Relaxed structures: amorphous SiO2/HfO2 with an oxide layer of 50% Cs and 50% V

Each slab has the added oxide between SiO2 below and HfO2 above. Learned potentials melted, quenched and relaxed it. DFT then relaxed only its middle, for up to 12 steps.

A slab (Cs4Hf24O108Si24V4), relaxed in r2SCAN:
164
Lattice="10.5 0 0 0 10.5 0 0 0 30" pbc="T T F"
O 8.064 9.692 5.043
O 6.904 7.275 5.284
O 8.141 2.042 5.484
O 1.143 9.414 5.548
O 1.685 6.778 5.554
O 9.667 7.594 5.558
O 4.306 6.373 5.68
Si 8.178 8.204 5.748
O 1.596 1.596 5.862
O 2.412 4.269 5.922
Si 8.206 0.493 6.037
Si 0.683 7.931 6.082
O 10.346 3.455 6.236
Si 2.838 5.842 6.207
Si 5.647 7.048 6.336
Si 0.858 0.258 6.429
Si 1.409 3.101 6.495
O 9.749 0.4 6.552
Si 8.802 3.103 6.561
O 8.108 4.556 6.736
O 6.993 0.261 7.132
O 5.395 8.51 7.066
O 7.948 8.412 7.369
O 6.148 6.028 7.484
O 0.767 7.976 7.712
O 2.857 6.079 7.801
Si 6.639 9.309 7.801
O 8.52 2.298 7.957
O 1.36 10.481 7.952
O 1.627 2.932 8.082
Si 7.375 5.182 8.053
O 3.878 1.277 8.183
Si 2.484 1.652 8.643
Si 0.899 9.18 8.803
O 6.852 3.969 8.987
O 8.671 5.717 8.975
Si 7.602 2.597 9.312
Si 2.361 5.827 9.315
O 0.792 6.255 9.377
O 6.489 9.286 9.371
O 9.962 9.319 9.534
O 6.461 1.523 9.766
O 2.359 4.356 10.047
O 1.961 9.08 10.034
O 1.82 1.411 10.081
Si 9.876 5.859 10.071
O 3.32 6.68 10.3
O 8.377 2.946 10.704
O 9.427 7.112 10.995
Si 9.563 8.72 11.006
Si 6.64 9.074 10.96
O 10.402 4.631 11.054
Si 5.691 1.354 11.194
O 4.137 1.827 11.314
O 6.246 7.56 11.274
Si 1.471 4.317 11.434
O 8.171 9.382 11.443
Si 2.552 1.596 11.5
O 5.746 10.276 11.633
Si 1.846 9.235 11.676
O 6.85 4.946 11.778
Si 3.241 6.606 11.934
Si 7.554 3.504 12.026
O 0.264 9.091 12.041
O 1.813 2.892 12.167
O 2.329 0.181 12.265
O 6.433 2.314 12.285
O 2.058 5.539 12.346
Si 6.265 6.358 12.438
O 2.753 8.104 12.387
O 4.614 6.16 12.615
O 8.545 3.546 13.289
O 6.998 6.829 13.723
Cs 4.839 1.414 14.953
V 8.812 3.205 15.021
O 5.522 4.259 15.151
O 10.386 3.138 15.319
Cs 9.071 7.85 15.292
O 8.046 1.722 15.472
Cs 5.13 8.078 15.458
O 2.534 7.256 15.966
O 8.113 4.445 16.05
Cs 2.449 4.294 16.301
V 6.354 4.42 16.538
O 5.848 5.914 17.209
O 6.258 10.154 17.225
Hf 7.753 0.857 17.323
O 6.052 2.841 17.299
O 0.284 6.51 17.261
V 1.601 7.638 17.252
O 1.306 9.328 17.41
O 9.158 10.069 17.505
O 2.194 7.123 18.828
Hf 0.113 10.116 18.932
O 4.405 1.047 19.022
O 9.53 1.619 18.968
O 4.361 4.536 19.032
O 4.528 8.098 18.973
O 1.409 1.37 19.129
O 1.536 4.263 19.147
O 6.901 4.53 19.131
O 7.046 8.011 19.132
O 6.958 1.161 19.165
O 9.691 4.299 19.153
Hf 5.651 6.313 19.338
O 10.089 8.08 19.319
Hf 5.655 9.771 19.295
Hf 5.512 2.842 19.401
Hf 0.302 6.128 19.375
V 0.266 2.87 19.726
Hf 2.963 0.976 20.497
Hf 3.062 8.05 20.534
Hf 2.996 4.575 20.573
Hf 8.188 4.561 20.629
Hf 8.4 8.122 20.569
O 9.382 10.01 20.624
Hf 8.263 1.151 20.689
O 1.642 9.706 20.672
O 4.014 2.783 20.835
O 9.316 6.249 20.769
O 4.145 6.313 20.8
O 4.16 9.786 20.801
O 1.558 6.252 21.041
O 6.879 9.851 21.013
O 1.484 2.804 21.082
O 6.826 2.818 21.063
O 9.498 2.831 21.073
O 6.829 6.247 21.052
O 2.715 1.042 22.701
O 7.965 1.048 22.708
O 2.715 4.548 22.701
O 7.971 4.545 22.71
O 2.72 8.044 22.701
O 7.971 8.038 22.706
O 0.185 1.045 22.893
O 5.439 1.047 22.903
O 0.191 4.548 22.906
O 5.441 4.544 22.895
O 0.192 8.048 22.898
O 5.443 8.044 22.903
Hf 1.301 2.794 23.181
Hf 6.556 2.797 23.193
Hf 1.306 6.299 23.187
Hf 6.558 6.294 23.189
Hf 1.305 9.798 23.183
Hf 6.553 9.796 23.189
Hf 3.965 1.044 24.288
Hf 9.219 1.044 24.29
Hf 3.968 4.544 24.285
Hf 9.219 4.545 24.296
Hf 3.967 8.043 24.289
Hf 9.221 8.045 24.291
O 2.668 2.794 24.654
O 5.11 2.799 24.714
O 7.921 2.799 24.669
O 10.363 2.79 24.709
O 2.67 6.3 24.664
O 5.112 6.29 24.709
O 7.922 6.294 24.668
O 10.365 6.3 24.714
O 2.672 9.796 24.658
O 5.113 9.794 24.714
O 7.924 9.794 24.66
O 10.366 9.797 24.711

A slab (Cs4Hf24O108Si24V4), relaxed in r2SCAN:
164
Lattice="10.5 0 0 0 10.5 0 0 0 30" pbc="T T F"
O 5.563 3.87 5.076
O 8.309 4.967 5.09
O 2.836 3.386 5.311
O 0.028 6.51 5.35
O 0.514 9.245 5.466
O 0.252 3.848 5.574
O 1.137 1.319 5.768
Si 7.028 4.199 5.778
Si 9.777 5.136 5.812
O 6.629 0.207 5.971
O 9.182 0.542 5.99
O 7.637 2.713 5.987
Si 1.472 2.885 6.047
Si 4.324 3.213 5.952
O 4.456 1.588 6.081
O 4.326 9.26 6.13
Si 0.607 7.782 6.18
Si 0.201 0.11 6.301
Si 5.103 0.162 6.523
Si 7.81 1.194 6.486
O 2.194 7.564 6.498
O 6.644 5.121 7.073
Si 3.623 8.075 7.069
O 4.559 6.758 7.282
O 4.365 4.037 7.375
O 9.522 5.233 7.399
O 10.154 7.907 7.503
O 1.792 2.909 7.638
Si 5.218 5.362 7.841
O 0.399 10.289 7.923
O 5.194 0.178 8.13
O 7.838 1.337 8.088
O 3.38 8.829 8.494
Si 10.381 8.952 8.736
Si 9.396 4.788 8.927
O 8.077 3.871 9.119
Si 1.556 3.227 9.183
Si 4.474 9.771 9.238
O 0.078 3.804 9.345
Si 7.906 2.271 9.377
O 5.42 5.444 9.457
O 2.519 4.429 9.706
O 0.841 8.081 9.748
O 9.099 9.296 9.694
O 9.509 6.085 9.889
O 5.514 8.756 9.936
O 1.701 1.996 10.23
O 6.521 2.12 10.193
O 3.894 0.284 10.339
O 9.126 1.725 10.28
Si 0.112 6.967 10.711
Si 5.344 5.511 11.092
Si 2.412 4.936 11.253
Si 8.885 9.147 11.326
O 1.204 6.015 11.424
Si 5.854 8.514 11.498
O 3.811 5.616 11.589
Si 6.404 2.583 11.745
O 5.928 6.903 11.703
O 6.04 4.181 11.759
O 9.746 7.836 11.784
O 7.348 9.032 11.758
Si 4.159 0.462 11.928
Si 9.237 1.533 11.885
Si 1.689 2.13 11.868
O 9.386 10.441 12.144
O 2.222 3.637 12.203
O 5.203 1.658 12.333
O 0.158 2.109 12.411
O 4.811 9.493 12.355
O 2.696 0.981 12.481
O 7.853 2.234 12.452
Cs 0.211 6.841 14.802
Cs 4.76 3.985 15.367
O 9.807 4.63 16.322
O 2.068 5.412 16.378
Cs 7.449 9.633 16.496
O 4.682 6.585 16.594
O 6.386 1.979 16.748
O 1.545 8.218 16.87
Cs 3.649 0.188 16.992
O 0.792 2.04 17.049
O 7.333 5.607 16.957
Hf 1.456 3.964 17.531
O 9.593 6.975 17.522
O 3.286 3.11 17.604
O 9.996 10.329 17.598
V 9.097 5.294 17.668
V 5.966 6.361 17.722
Hf 2.761 6.909 17.693
V 6.91 2.21 18.3
V 0.413 1.071 18.396
O 6.429 7.801 18.381
Hf 0.184 8.519 18.441
O 8.016 3.539 18.457
O 3.906 8.289 18.504
O 10.302 4.407 18.713
O 7.602 0.752 18.795
O 5.277 5.332 18.956
O 2.359 4.952 19.126
O 1.439 10.17 19.072
O 1.473 7.265 19.259
O 5.532 2.613 19.408
O 1.847 2.057 19.534
O 9.854 1.749 19.582
Hf 3.54 3.214 19.631
O 5.183 10.456 19.56
O 8.593 5.781 19.729
O 9.109 8.793 19.858
Hf 4.905 8.578 20.146
Hf 8.914 3.803 20.42
Hf 8.809 0.277 20.768
Hf 2.118 0.492 20.927
Hf 1.797 6.039 20.905
O 3.739 6.954 20.88
O 6.484 7.347 20.947
Hf 5.753 1.156 20.985
O 7.717 2.049 20.998
Hf 5.443 5.641 20.988
O 3.772 1.776 21.128
Hf 8.737 7.17 21.074
O 3.683 4.464 21.334
O 0.124 4.351 21.374
O 7.134 4.548 21.415
O 0.16 7.086 21.395
O 3.503 9.618 21.366
O 7.055 9.979 21.415
O 0.187 10.294 21.43
O 1.875 0.546 23.023
O 5.38 0.543 23.023
O 8.878 0.547 23.024
O 1.884 5.796 23.037
O 5.383 5.795 23.037
O 8.885 5.801 23.043
O 1.879 3.269 23.228
O 5.382 3.268 23.225
O 8.881 3.273 23.232
O 1.883 8.516 23.22
O 5.381 8.514 23.221
O 8.882 8.519 23.229
Hf 0.132 4.387 23.524
Hf 3.631 4.384 23.517
Hf 7.131 4.387 23.522
Hf 0.133 9.635 23.505
Hf 3.632 9.633 23.503
Hf 7.13 9.632 23.507
Hf 1.878 1.794 24.611
Hf 5.379 1.794 24.61
Hf 8.878 1.794 24.613
Hf 1.885 7.05 24.619
Hf 5.382 7.048 24.619
Hf 8.884 7.051 24.625
O 0.127 0.5 24.98
O 3.63 0.501 24.975
O 7.128 0.5 24.98
O 0.129 2.941 25.046
O 3.629 2.942 25.041
O 7.128 2.942 25.044
O 0.139 5.754 25
O 3.635 5.753 24.992
O 7.132 5.753 24.997
O 0.136 8.197 25.039
O 3.633 8.198 25.039
O 7.13 8.196 25.041

A slab (Cs4Hf24O108Si24V4), relaxed in r2SCAN:
164
Lattice="10.5 0 0 0 10.5 0 0 0 30" pbc="T T F"
O 8.124 0.929 5.104
O 7.974 6.078 5.248
O 9.106 3.44 5.304
O 7.489 8.835 5.321
O 5.513 0.102 5.417
O 0.269 1.223 5.376
Si 9.298 1.867 5.742
Si 7.098 10.354 5.766
O 2.879 0.58 5.916
O 4.642 2.486 6.009
Si 8.251 4.642 6.026
O 5.643 7.14 6.041
Si 7.268 7.373 6.001
O 6.774 4.021 6.226
O 1.047 9.253 6.18
Si 1.318 0.357 6.296
Si 4.408 0.924 6.3
O 4.247 4.987 6.263
O 2.831 7.26 6.36
Si 5.257 3.793 6.695
Si 4.265 6.544 6.683
Si 1.547 7.996 7.087
O 7.22 0.104 7.377
O 9.171 1.807 7.362
O 9.016 5.047 7.415
O 0.276 7.023 7.369
O 8.074 7.434 7.435
O 1.049 0.831 7.833
O 4.71 0.629 7.89
Si 9.333 6.546 7.989
O 5.75 8.758 8.194
O 5.366 3.629 8.307
O 4.401 6.579 8.305
Si 6.03 10.327 8.431
Si 10.263 1.562 8.514
O 2.059 8.61 8.494
O 2.837 3.448 8.867
O 0.18 3.051 8.991
Si 5.132 7.684 9.207
Si 4.32 3.539 9.515
O 9.389 6.622 9.61
O 9.715 0.634 9.729
Si 1.503 3.458 9.8
O 6.4 0.075 9.979
Si 2.525 8.732 10.027
O 6.282 7.059 10.131
O 4.12 8.497 10.164
O 1.366 4.934 10.403
O 4.56 2.243 10.46
O 4.445 4.825 10.497
O 2.211 10.196 10.604
O 1.88 7.525 10.849
O 1.665 2.347 10.946
O 9.749 8.784 11.045
Si 9.46 7.182 11.139
Si 9.646 10.403 11.185
Si 1.586 6.087 11.511
Si 1.842 0.899 11.639
Si 6.633 10.388 11.58
Si 6.501 7.256 11.722
O 8.201 0.196 11.875
O 8.07 6.917 11.958
O 0.338 0.481 12.136
Si 4.503 2.013 12.065
Si 4.359 5.049 12.106
O 0.064 6.385 12.052
O 6.282 8.855 12.078
O 5.756 1.002 12.396
O 2.881 5.677 12.417
O 3.173 1.191 12.547
O 5.504 6.187 12.475
O 4.611 3.53 12.734
O 1.489 4.145 14.431
Cs 3.996 8.277 14.64
O 1.636 9.886 14.556
Cs 8.929 4.817 14.786
Cs 9.447 8.635 14.764
O 1.848 1.883 15.644
O 1.386 6.476 15.588
Cs 5.103 2.135 15.775
O 7.174 6.991 15.759
V 1.678 0.178 16.012
V 1.624 3.613 15.962
O 4.771 6.052 16
O 0.133 10.377 16.734
O 0.142 3.911 16.827
O 3.08 4.003 16.843
V 6.157 6.182 16.81
O 3.174 10.253 16.781
O 6.807 4.499 16.882
V 1.401 6.954 17.142
O 10.488 7.896 17.312
O 2.81 7.864 17.434
O 6.08 7.474 18.27
O 5.136 2.62 18.548
O 1.429 5.684 18.513
O 8.437 0.045 18.607
O 8.637 2.785 18.594
O 5.134 5.178 18.717
O 8.611 5.303 18.739
Hf 10.323 9.558 18.658
O 1.616 0.27 18.755
Hf 3.182 9.427 18.828
O 5.155 10.173 18.814
O 1.627 3.061 18.907
Hf 3.518 3.872 18.895
Hf 6.916 3.919 18.881
Hf 10.292 4.02 18.898
Hf 6.994 9.14 19.186
O 8.887 8.193 19.331
O 1.227 8.388 19.633
O 3.622 7.754 20.023
Hf 5.133 1.279 20.19
Hf 8.606 1.417 20.188
Hf 5.215 6.575 20.159
Hf 1.593 1.541 20.289
Hf 8.522 6.523 20.286
Hf 1.801 6.648 20.281
O 3.474 2.494 20.445
O 6.838 2.478 20.399
O 10.281 2.642 20.483
O 10.285 0.066 20.601
O 3.356 5.241 20.602
O 6.886 5.194 20.642
O 10.416 5.531 20.635
O 6.79 7.777 20.678
O 3.343 10.493 20.672
O 6.898 10.486 20.726
O 1.62 1.154 22.349
O 5.12 1.161 22.345
O 8.62 1.161 22.347
O 1.624 6.404 22.352
O 5.121 6.412 22.35
O 8.62 6.414 22.353
O 1.623 3.878 22.543
O 5.121 3.886 22.546
O 8.624 3.888 22.541
O 1.621 9.128 22.534
O 5.122 9.135 22.548
O 8.62 9.135 22.546
Hf 3.371 5 22.835
Hf 6.873 5.004 22.831
Hf 10.375 5.002 22.834
Hf 3.37 10.248 22.827
Hf 6.871 10.252 22.833
Hf 10.372 10.251 22.828
Hf 1.621 2.411 23.934
Hf 5.12 2.413 23.931
Hf 8.621 2.417 23.93
Hf 1.621 7.665 23.932
Hf 5.12 7.663 23.936
Hf 8.621 7.667 23.937
O 3.37 1.118 24.299
O 6.868 1.123 24.302
O 10.37 1.121 24.301
O 3.374 6.371 24.307
O 6.869 6.373 24.305
O 10.371 6.373 24.305
O 3.369 3.56 24.363
O 6.874 3.564 24.355
O 10.371 3.563 24.36
O 3.366 8.813 24.358
O 6.871 8.815 24.364
O 10.375 8.815 24.357

A slab (Cs4Hf24O108Si24V4), relaxed in r2SCAN:
164
Lattice="10.5 0 0 0 10.5 0 0 0 30" pbc="T T F"
O 7.371 4.934 5.145
O 4.651 5.591 5.117
O 6.246 7.569 5.331
O 1.428 1.684 5.392
O 9.384 2.866 5.386
O 2.756 3.813 5.353
Si 6.162 5.963 5.634
O 9.777 0.232 5.656
O 4.251 1.66 5.819
Si 3.29 5.213 5.935
O 2.093 6.323 5.948
Si 10.389 1.69 5.96
Si 2.782 2.344 6.041
O 6.855 2.518 5.996
Si 8.045 3.649 5.973
O 6.211 10.37 5.957
O 8.3 8.687 6.105
O 0.492 8.458 6.295
Si 6.706 8.83 6.277
Si 5.757 1.38 6.432
Si 9.676 9.382 6.54
Si 1.117 7.121 6.986
O 6.214 5.723 7.239
O 8.59 4.231 7.413
O 3.717 4.89 7.466
O 10.267 6.33 7.472
O 10.495 1.789 7.592
O 2.528 2.356 7.659
O 6.161 8.542 7.774
O 5.701 1.542 8.045
O 9.468 9.701 8.111
Si 9.78 4.975 8.238
O 0.676 4.146 8.277
Si 5.046 5.304 8.271
O 2.06 7.514 8.257
Si 1.121 2.605 8.433
O 3.818 9.166 8.89
Si 5.165 8.243 8.983
O 4.799 6.651 9.145
O 5.477 3.991 9.158
Si 5.496 2.367 9.405
Si 2.351 8.641 9.403
O 1.101 9.679 9.529
O 9.347 5.427 9.689
Si 9.956 9.742 9.678
O 1.297 2.25 9.983
O 4.156 1.882 10.176
O 6.025 8.663 10.253
O 9.43 0.613 10.44
O 6.688 1.878 10.415
O 9.421 8.455 10.553
O 2.642 8.16 10.935
O 9.007 3.362 11.052
Si 9.752 4.817 11.129
O 0.812 4.411 11.437
Si 1.298 2.853 11.502
Si 9.3 1.82 11.559
Si 3.862 1.572 11.749
Si 6.188 8.711 11.837
O 3.431 0.026 11.926
Si 6.617 1.299 11.942
O 9.309 6.062 12.049
Si 9.046 7.684 11.979
O 2.737 2.649 12.191
O 7.437 7.791 12.246
Si 3.27 8.924 12.244
O 6.489 10.233 12.189
O 0.224 1.952 12.312
O 4.772 8.295 12.529
O 8.061 1.614 12.591
O 5.244 1.924 12.571
O 9.922 8.395 13.124
Cs 5.697 5.129 13.459
O 2.361 8.676 13.522
O 1 6.409 14.182
V 0.815 7.983 14.201
O 0.638 0.539 14.947
O 7.672 4.255 15.31
O 7.415 6.882 15.298
O 4.418 3.449 15.789
O 0.666 8.449 15.819
Cs 0.553 3.597 15.948
Cs 7.189 1.563 16.115
V 7.644 5.601 16.299
Cs 4.191 8.175 16.375
V 0.636 10.268 16.374
V 4.344 4.51 17.026
O 2.152 0.098 17.116
O 9.67 0.246 17.136
O 2.841 5.342 17.056
O 5.831 5.529 17.063
O 9.173 5.641 17.091
O 4.449 3.899 18.634
O 0.626 4.249 18.864
O 7.642 4.222 18.912
O 4.262 9.368 18.918
O 7.579 1.458 19.008
O 0.67 6.747 18.99
O 7.597 6.731 19.021
O 0.633 9.472 18.987
O 7.587 9.49 18.965
O 4.202 1.347 19.05
O 0.689 1.482 19.06
O 4.167 6.536 19.091
Hf 9.397 5.446 19.204
Hf 2.267 5.521 19.203
Hf 2.396 0.159 19.267
Hf 9.399 0.165 19.282
Hf 6.008 5.455 19.363
Hf 5.905 0.101 19.488
Hf 4.173 2.741 20.515
Hf 7.678 2.844 20.48
Hf 0.67 2.861 20.47
O 2.521 3.974 20.507
Hf 4.148 8.031 20.516
Hf 0.64 8.106 20.509
Hf 7.673 8.097 20.517
O 5.864 3.96 20.738
O 9.413 3.978 20.681
O 2.442 9.207 20.71
O 9.385 9.235 20.757
O 9.392 1.464 20.927
O 2.373 6.69 20.939
O 9.401 6.702 20.912
O 5.891 9.201 20.892
O 5.91 1.439 21.009
O 2.432 1.456 20.959
O 5.928 6.697 20.983
O 0.659 2.595 22.641
O 4.154 2.594 22.635
O 7.663 2.597 22.633
O 0.66 7.844 22.638
O 4.157 7.845 22.637
O 7.661 7.848 22.635
O 0.66 0.071 22.829
O 4.156 0.073 22.833
O 7.66 0.077 22.829
O 0.658 5.322 22.831
O 4.155 5.323 22.826
O 7.657 5.325 22.828
Hf 2.407 1.191 23.127
Hf 5.908 1.19 23.12
Hf 9.411 1.193 23.122
Hf 2.406 6.443 23.122
Hf 5.906 6.442 23.121
Hf 9.407 6.442 23.121
Hf 0.657 3.858 24.223
Hf 4.156 3.857 24.216
Hf 7.657 3.856 24.216
Hf 0.658 9.107 24.221
Hf 4.157 9.106 24.221
Hf 7.659 9.109 24.217
O 2.409 2.568 24.595
O 5.909 2.567 24.586
O 9.408 2.567 24.593
O 2.407 5.009 24.649
O 5.904 5.006 24.642
O 9.405 5.008 24.646
O 2.407 7.817 24.593
O 5.909 7.817 24.589
O 9.408 7.819 24.589
O 5.908 10.258 24.646
O 9.408 10.26 24.647
O 2.406 10.258 24.653

A slab (Cs4Hf24O108Si24V4), relaxed in r2SCAN:
164
Lattice="10.5 0 0 0 10.5 0 0 0 31" pbc="T T F"
O 0.847 8.879 5.475
O 0.932 1.259 5.691
O 0.265 6.257 5.802
O 2.784 7.264 5.817
Si 1.23 7.497 6.245
Si 0.783 10.255 6.326
O 1.045 3.868 6.396
O 5.348 8.243 6.427
O 8.918 4.305 6.464
O 4.71 5.647 6.555
Si 10.377 4.962 6.709
Si 4.135 7.156 6.674
Si 1.398 2.364 6.82
O 9.794 10.191 6.923
O 8.168 1.87 7.046
O 2.973 2.084 7.121
O 4.761 0.127 7.212
O 6.418 3.913 7.242
O 2.071 10.156 7.345
Si 7.937 3.423 7.419
O 7.31 9.97 7.427
Si 5.804 9.42 7.496
Si 8.584 0.428 7.669
Si 3.33 0.616 7.751
Si 5.347 4.935 7.871
O 1.03 7.616 7.875
O 0.608 2.029 8.201
O 3.703 7.353 8.233
O 10.328 5.417 8.271
O 4.253 4.157 8.78
O 5.888 6.121 8.893
O 8.192 3.64 8.993
Si 0.256 6.779 9.04
O 5.713 8.797 8.999
O 9.165 0.664 9.191
Si 4.938 7.411 9.29
O 3.46 0.611 9.358
Si 10.494 1.499 9.596
O 9.601 7.787 9.637
Si 4.049 3.571 10.281
O 1.154 6.311 10.322
O 1.066 0.628 10.43
O 10.127 2.764 10.509
Si 8.643 3.396 10.536
Si 2.615 1.075 10.637
O 5.25 2.529 10.58
O 2.694 2.723 10.587
O 4.364 7.421 10.77
O 7.7 2.3 11.248
Si 9.144 8.133 11.17
O 4.05 4.794 11.336
O 7.77 7.244 11.336
O 8.668 4.693 11.474
Si 6.229 1.834 11.644
O 6.265 0.192 11.661
O 8.671 9.594 11.772
O 3.258 0.373 11.916
Si 4.102 6.307 11.893
Si 1.026 6.571 11.934
O 0.01 7.86 12.054
O 2.593 6.609 12.491
Si 7.312 9.904 12.636
O 0.235 5.473 12.817
O 5.472 6.36 12.801
Si 7.005 6.979 12.763
Si 9.17 4.886 13.05
O 5.801 2.281 13.162
O 6.813 8.508 13.312
O 8.078 6.077 13.58
V 3.233 0.046 13.694
O 7.46 0.41 13.943
O 9.227 3.702 14.049
O 2.536 9.148 14.144
O 2.297 1.226 14.287
Cs 2.479 4.036 14.336
Si 6.088 1.234 14.392
O 4.879 0.163 14.489
Cs 10.333 10.465 15.152
O 6.207 2.047 15.787
O 1.164 2.354 16.342
Cs 8.82 4.086 16.811
O 3.208 5.625 16.981
Cs 3.674 8.921 17.154
O 3.7 2.048 17.263
V 5.472 2.051 17.446
V 1.945 2.097 17.731
O 1.343 0.549 18.106
O 6.028 0.624 18.106
O 6.115 3.447 18.098
V 2.036 5.554 18.088
O 1.123 6.989 18.079
O 1.255 3.919 18.206
O 2.331 2.156 19.818
O 2.525 5.593 19.774
O 7.615 5.628 19.907
O 2.313 9.085 19.919
O 5.04 2.091 20.038
O 7.546 2.063 19.99
O 5.141 5.629 20.047
O 5.059 9 19.997
O 7.54 9.041 19.957
O 10.322 9.099 19.993
O 10.34 2.105 20.052
O 10.458 5.552 20.112
Hf 1.104 0.302 20.247
Hf 6.368 0.315 20.282
Hf 6.379 3.84 20.274
Hf 1.053 7.434 20.253
Hf 1.043 3.777 20.386
Hf 6.411 7.326 20.419
Hf 3.702 2.1 21.489
Hf 8.916 2.063 21.511
Hf 3.778 5.594 21.524
Hf 8.962 5.582 21.502
Hf 3.693 9.082 21.474
Hf 8.943 9.095 21.503
O 2.562 0.373 21.669
O 2.567 3.882 21.71
O 7.817 3.856 21.725
O 2.563 7.283 21.655
O 7.799 0.31 21.761
O 7.812 7.32 21.837
O 5.082 0.313 21.927
O 10.332 0.315 21.937
O 5.104 3.841 21.945
O 10.332 7.371 21.935
O 10.306 3.811 22.003
O 5.092 7.334 21.995
O 3.936 2.09 23.637
O 9.183 2.088 23.633
O 3.931 5.582 23.639
O 9.181 5.582 23.64
O 3.934 9.081 23.64
O 9.183 9.079 23.638
O 1.209 2.084 23.833
O 6.46 2.083 23.829
O 1.206 5.583 23.842
O 6.458 5.582 23.836
O 1.209 9.081 23.836
O 6.459 9.082 23.833
Hf 0.097 0.333 24.12
Hf 5.347 0.333 24.122
Hf 0.094 3.833 24.126
Hf 5.343 3.832 24.121
Hf 0.094 7.332 24.129
Hf 5.344 7.33 24.123
Hf 2.681 2.083 25.221
Hf 7.931 2.083 25.217
Hf 2.68 5.581 25.225
Hf 7.929 5.581 25.224
Hf 2.68 9.081 25.224
Hf 7.929 9.081 25.221
O 1.534 0.333 25.647
O 3.974 0.335 25.592
O 6.784 0.334 25.646
O 9.223 0.335 25.587
O 3.972 3.832 25.595
O 6.781 3.831 25.646
O 9.223 3.831 25.597
O 3.971 7.332 25.594
O 6.781 7.333 25.649
O 9.221 7.332 25.599
O 1.531 3.831 25.652
O 1.531 7.334 25.656
